Relaxed surfaces of Rh11Gd5 (F-43m)

Miller indices refer to the conventional cell with roughly a = 15.0 Å. A slab's termination, or an adsorbate's site, needn't be the most stable one. Unless it was free, the lattice is the bulk crystal's, which may come from another functional.

A (111) slab (30 Gd and 66 Rh atoms, net moment 209.4 μB), relaxed in r2SCAN with the first 47 atoms held:
96
Lattice="10.6132 0 0 -5.3066 9.1913 0 0 0 31.0725" pbc="T T F"
Gd -2.638 4.604 11.998
Gd 2.638 4.604 11.998
Gd 0 9.174 11.998
Rh 2.655 1.533 12.548
Rh 7.959 1.533 12.548
Rh 0 6.128 12.537
Rh 5.307 6.126 12.548
Gd 0 3.021 13.118
Gd 5.307 3.064 13.087
Gd -2.69 7.681 13.118
Gd 2.69 7.681 13.118
Rh 1.315 0.759 14.717
Rh 3.979 0.768 14.711
Rh 6.635 0.768 14.711
Rh 9.298 0.759 14.717
Rh 2.655 3.062 14.711
Rh 7.959 3.062 14.711
Rh -1.319 5.366 14.712
Rh 1.319 5.366 14.712
Rh 3.982 5.362 14.711
Rh 6.631 5.362 14.711
Rh 0 7.651 14.712
Rh 5.307 7.673 14.717
Gd 5.307 3.064 16.356
Gd 0 3.336 16.433
Gd -2.417 7.523 16.433
Gd 2.417 7.523 16.433
Rh 0 0 16.865
Rh -2.651 4.597 16.887
Rh 2.651 4.597 16.887
Rh 0 9.189 16.887
Gd 2.616 1.511 17.39
Gd 7.997 1.511 17.39
Rh 0 6.128 17.42
Gd 5.307 6.17 17.39
Rh 0 1.529 19.046
Rh 5.307 1.54 19.048
Rh -1.332 3.835 19.041
Rh 1.332 3.835 19.041
Rh 3.987 3.826 19.048
Rh 6.626 3.826 19.048
Rh -2.651 6.12 19.041
Rh 2.651 6.12 19.041
Rh -3.982 8.427 19.046
Rh -1.319 8.427 19.041
Rh 1.319 8.427 19.041
Rh 3.982 8.427 19.046
Gd 2.078 1.2 7.802
Gd 8.535 1.2 7.802
Gd 0 6.128 7.809
Gd 5.307 6.791 7.802
Rh 0 3.117 8.185
Rh 5.307 3.064 8.171
Rh -2.607 7.633 8.185
Rh 2.607 7.633 8.185
Gd 5.307 0.142 8.78
Gd 2.776 4.525 8.78
Gd 7.837 4.525 8.78
Rh 0 0 9.08
Rh -1.312 2.314 10.385
Rh 1.312 2.314 10.385
Rh 3.984 2.3 10.369
Rh 6.629 2.3 10.369
Rh 0 4.604 10.378
Rh 5.307 4.591 10.369
Rh -3.959 6.898 10.385
Rh -1.32 6.889 10.378
Rh 1.32 6.889 10.378
Rh 3.959 6.898 10.385
Rh -2.646 9.171 10.385
Rh 2.646 9.171 10.385
Gd 0 0 11.896
Gd 0 6.128 20.49
Gd 2.652 1.531 20.706
Gd 7.961 1.531 20.706
Gd 5.307 6.129 20.706
Rh 0 3.044 21.155
Rh 5.307 3.064 21.164
Rh -2.67 7.669 21.155
Rh 2.67 7.669 21.155
Gd -2.639 4.604 22.03
Gd 2.639 4.604 22.03
Gd 0 9.175 22.03
Gd 0 0 22.105
Rh 0 4.61 23.234
Rh -1.315 6.886 23.234
Rh 1.315 6.886 23.234
Rh 2.667 0 23.274
Rh 7.946 0 23.274
Rh -1.333 2.31 23.274
Rh 1.333 2.31 23.274
Rh 3.979 2.297 23.277
Rh 6.634 2.297 23.277
Rh 5.307 4.597 23.277
Rh -3.973 6.882 23.274
Rh 3.973 6.882 23.274

A (111) slab (30 Gd and 66 Rh atoms, net moment 206.6 μB), relaxed in r2SCAN with the first 52 atoms held:
96
Lattice="10.6132 0 0 -5.3066 9.1913 0 0 0 32.7112" pbc="T T F"
Rh 0 3.061 12.029
Rh 5.307 3.064 12.006
Rh -2.656 7.661 12.029
Rh 2.656 7.661 12.029
Gd 5.307 0.043 12.532
Gd 2.69 4.574 12.532
Gd 7.923 4.574 12.532
Rh 0 0 12.562
Rh -1.319 2.299 14.183
Rh 1.319 2.299 14.183
Rh 3.982 2.299 14.187
Rh 6.631 2.299 14.187
Rh 0 4.604 14.189
Rh 5.307 4.593 14.187
Rh -3.975 6.899 14.183
Rh -1.32 6.889 14.189
Rh 1.32 6.889 14.189
Rh 3.975 6.899 14.183
Rh -2.656 9.184 14.183
Rh 2.656 9.184 14.183
Gd 0 0 15.522
Gd -2.638 4.604 15.805
Gd 2.638 4.604 15.805
Gd 0 9.174 15.805
Rh 0 6.128 16.344
Rh 2.655 1.533 16.356
Rh 7.959 1.533 16.356
Rh 5.307 6.126 16.356
Gd 0 3.021 16.925
Gd 5.307 3.064 16.895
Gd -2.69 7.681 16.925
Gd 2.69 7.681 16.925
Rh 1.315 0.759 18.524
Rh 3.979 0.768 18.518
Rh 6.635 0.768 18.518
Rh 9.298 0.759 18.524
Rh 2.655 3.062 18.518
Rh 7.959 3.062 18.518
Rh -1.319 5.366 18.519
Rh 1.319 5.366 18.519
Rh 3.982 5.362 18.518
Rh 6.631 5.362 18.518
Rh 0 7.651 18.519
Rh 5.307 7.673 18.524
Gd 5.307 3.064 20.163
Gd 0 3.336 20.241
Gd -2.417 7.523 20.241
Gd 2.417 7.523 20.241
Rh 0 0 20.672
Rh -2.651 4.597 20.694
Rh 2.651 4.597 20.694
Rh 0 9.189 20.694
Rh 2.662 4.553 7.746
Rh 7.951 4.553 7.746
Gd 0 5.847 8.237
Gd 5.307 5.884 8.304
Gd 2.673 1.766 8.367
Gd 7.941 1.766 8.367
Rh -2.644 6.152 9.839
Rh 2.644 6.152 9.839
Rh 0 1.527 9.87
Rh 5.307 1.528 9.903
Rh -1.323 3.842 9.912
Rh 1.323 3.842 9.912
Rh 3.986 3.833 9.932
Rh 6.627 3.833 9.932
Rh -3.988 8.447 9.872
Rh -1.307 8.447 9.874
Rh 1.307 8.447 9.874
Rh 3.988 8.447 9.872
Gd 0 6.153 11.511
Gd 2.411 1.381 11.614
Gd 8.203 1.381 11.614
Gd 5.307 6.419 11.588
Gd 2.608 1.492 21.184
Gd 8.005 1.492 21.184
Gd 5.307 6.195 21.16
Rh 0 6.191 21.384
Rh -1.343 3.831 22.797
Rh 1.343 3.831 22.797
Rh 3.989 3.8 22.796
Rh 6.624 3.8 22.796
Rh -2.722 6.143 22.8
Rh 2.722 6.143 22.8
Rh -3.98 8.436 22.843
Rh -1.373 8.427 22.784
Rh 1.373 8.427 22.784
Rh 3.98 8.436 22.843
Rh 0 1.52 22.854
Rh 5.307 1.513 22.872
Gd 0 6.091 24.041
Gd 5.307 5.879 24.379
Gd 2.611 1.766 24.457
Gd 8.002 1.766 24.457
Rh 0 3.025 24.936
Rh 5.307 3.089 24.967

A (100) slab (30 Gd and 66 Rh atoms, net moment 208.6 μB), relaxed in r2SCAN with the first 44 atoms held:
96
Lattice="10.6132 0 0 0 10.6132 0 0 0 30.3893" pbc="T T F"
Rh 1.328 0 12.388
Rh 3.991 0 12.399
Rh 6.622 0 12.399
Rh 9.285 0 12.388
Rh 1.32 5.307 12.396
Rh 3.975 5.307 12.384
Rh 6.638 5.307 12.384
Rh 9.294 5.307 12.396
Gd 2.69 2.616 13.329
Gd 7.923 2.616 13.329
Gd 2.69 7.997 13.329
Gd 7.923 7.997 13.329
Rh 0 1.332 14.274
Rh 5.307 1.315 14.259
Rh 0 3.987 14.262
Rh 5.307 3.979 14.27
Rh 0 6.626 14.262
Rh 5.307 6.635 14.27
Rh 0 9.281 14.274
Rh 5.307 9.298 14.259
Gd 2.638 5.307 15.195
Gd 7.975 5.307 15.195
Gd 2.417 0 15.372
Gd 8.196 0 15.372
Rh 1.319 2.651 16.14
Rh 3.982 2.655 16.143
Rh 6.631 2.655 16.143
Rh 9.294 2.651 16.14
Rh 1.319 7.962 16.14
Rh 3.982 7.959 16.143
Rh 6.631 7.959 16.143
Rh 9.294 7.962 16.14
Gd 5.307 0 17.029
Rh 0 0 17.082
Gd 0 5.307 17.134
Gd 5.307 5.307 17.082
Rh 2.651 1.319 18.023
Rh 7.962 1.319 18.023
Rh 2.655 3.982 18.021
Rh 7.959 3.982 18.021
Rh 2.655 6.631 18.021
Rh 7.959 6.631 18.021
Rh 2.651 9.294 18.023
Rh 7.962 9.294 18.023
Gd 2.671 0 7.9
Gd 7.401 5.307 8.045
Gd 3.359 5.307 8.071
Rh 4.035 2.442 8.665
Rh 1.256 2.546 8.722
Rh 6.583 2.757 8.729
Rh 9.323 2.78 8.739
Rh 9.323 7.833 8.739
Rh 6.583 7.856 8.729
Rh 1.256 8.068 8.722
Rh 4.035 8.171 8.665
Gd 5.713 0 9.39
Gd 10.214 0 9.396
Gd 0.016 5.307 9.593
Rh 5.261 5.307 9.801
Rh 7.971 1.38 10.536
Rh 2.678 3.956 10.478
Rh 2.678 6.657 10.478
Rh 7.971 9.233 10.536
Rh 2.633 1.302 10.56
Rh 7.956 4.005 10.582
Rh 7.956 6.608 10.582
Rh 2.633 9.312 10.56
Gd 5.286 2.771 11.3
Gd 5.286 7.842 11.3
Gd 0.007 2.614 11.452
Gd 0.007 7.999 11.452
Gd 0.006 2.433 18.841
Gd 0.006 8.18 18.841
Gd 5.297 2.624 19.007
Gd 5.297 7.989 19.007
Rh 6.643 0 19.822
Rh 9.237 0 19.821
Rh 1.344 5.307 19.83
Rh 3.95 5.307 19.85
Rh 6.591 5.307 19.813
Rh 9.346 5.307 19.793
Rh 1.307 0 19.918
Rh 4.008 0 19.949
Gd 8.001 2.999 20.904
Gd 8.001 7.615 20.904
Gd 2.611 2.702 20.993
Gd 2.611 7.911 20.993
Rh 0.037 3.946 21.603
Rh 5.272 3.95 21.626
Rh 0.037 6.667 21.603
Rh 5.272 6.663 21.626
Rh 5.495 1.382 21.67
Rh 10.434 1.372 21.664
Rh 5.495 9.231 21.67
Rh 10.434 9.241 21.664
Gd 7.96 0 22.479

A (110) slab (30 Gd and 66 Rh atoms, net moment 205.7 μB), relaxed in r2SCAN:
96
Lattice="10.6132 0 0 0 15.0093 0 0 0 25.9957" pbc="T T F"
Rh 1.305 8.497 7.922
Rh 9.308 8.497 7.922
Gd 0 5.452 7.974
Rh 3.933 8.474 7.952
Rh 6.68 8.474 7.952
Gd 2.579 11.393 8.033
Gd 8.035 11.393 8.033
Gd 5.307 5.875 8.141
Rh 0 2.607 9.045
Rh 5.307 2.629 9.067
Rh 2.548 6.602 9.096
Rh 8.065 6.602 9.096
Rh 0 10.306 9.146
Rh 5.307 10.287 9.142
Rh 2.621 14.231 9.095
Rh 7.992 14.231 9.095
Gd 2.658 2.019 9.998
Gd 7.955 2.019 9.998
Gd 5.307 14.829 9.976
Gd 0 14.824 10.15
Rh 3.972 4.703 10.336
Rh 6.641 4.703 10.336
Rh 5.307 7.628 10.254
Rh 1.308 4.652 10.358
Rh 9.305 4.652 10.358
Rh 1.328 12.158 10.443
Rh 3.971 12.186 10.371
Rh 6.642 12.186 10.371
Rh 9.285 12.158 10.443
Gd 0 7.573 10.451
Gd 2.855 9.212 10.48
Gd 7.759 9.212 10.48
Rh 0 2.778 11.627
Rh 5.307 2.773 11.615
Rh 2.627 6.528 11.702
Rh 7.987 6.528 11.702
Rh 2.659 14.051 11.675
Rh 7.955 14.051 11.675
Rh 0 10.337 11.761
Rh 5.307 10.342 11.764
Gd 5.307 5.805 12.732
Rh 1.325 0.921 12.936
Rh 3.985 0.922 12.898
Rh 6.628 0.922 12.898
Rh 9.288 0.921 12.936
Gd 2.694 3.718 12.927
Gd 7.919 3.718 12.927
Gd 0 5.624 13.039
Gd 5.307 13.129 12.957
Rh 1.322 8.427 13.098
Rh 3.982 8.426 13.06
Rh 6.631 8.426 13.06
Rh 9.292 8.427 13.098
Gd 2.613 11.223 13.069
Gd 8 11.223 13.069
Gd 0 13.309 13.264
Rh 0 2.837 14.232
Rh 5.307 2.832 14.234
Rh 2.648 6.547 14.321
Rh 7.965 6.547 14.321
Rh 2.68 14.033 14.294
Rh 7.933 14.033 14.294
Rh 0 10.278 14.38
Rh 5.307 10.282 14.369
Gd 5.307 0.068 15.545
Gd 2.452 1.707 15.516
Gd 8.161 1.707 15.516
Rh 1.335 4.681 15.625
Rh 3.979 4.653 15.552
Rh 6.634 4.653 15.552
Rh 9.278 4.681 15.625
Rh 3.999 12.156 15.637
Rh 6.615 12.156 15.637
Rh 0 0.123 15.741
Rh 1.334 12.208 15.66
Rh 9.279 12.208 15.66
Gd 5.307 7.32 15.846
Gd 0 7.324 16.019
Gd 2.649 9.524 15.998
Gd 7.965 9.524 15.998
Rh 5.307 2.801 16.85
Rh 0 2.782 16.854
Rh 2.685 6.727 16.901
Rh 7.928 6.727 16.901
Rh 0 10.134 16.929
Rh 2.758 14.107 16.9
Rh 7.855 14.107 16.9
Rh 5.307 10.112 16.951
Gd 0 13.38 17.854
Rh 1.374 0.969 18.044
Rh 9.239 0.969 18.044
Gd 2.728 3.888 17.963
Gd 7.885 3.888 17.963
Gd 5.307 12.957 18.021
Rh 4.002 0.993 18.074
Rh 6.611 0.993 18.074
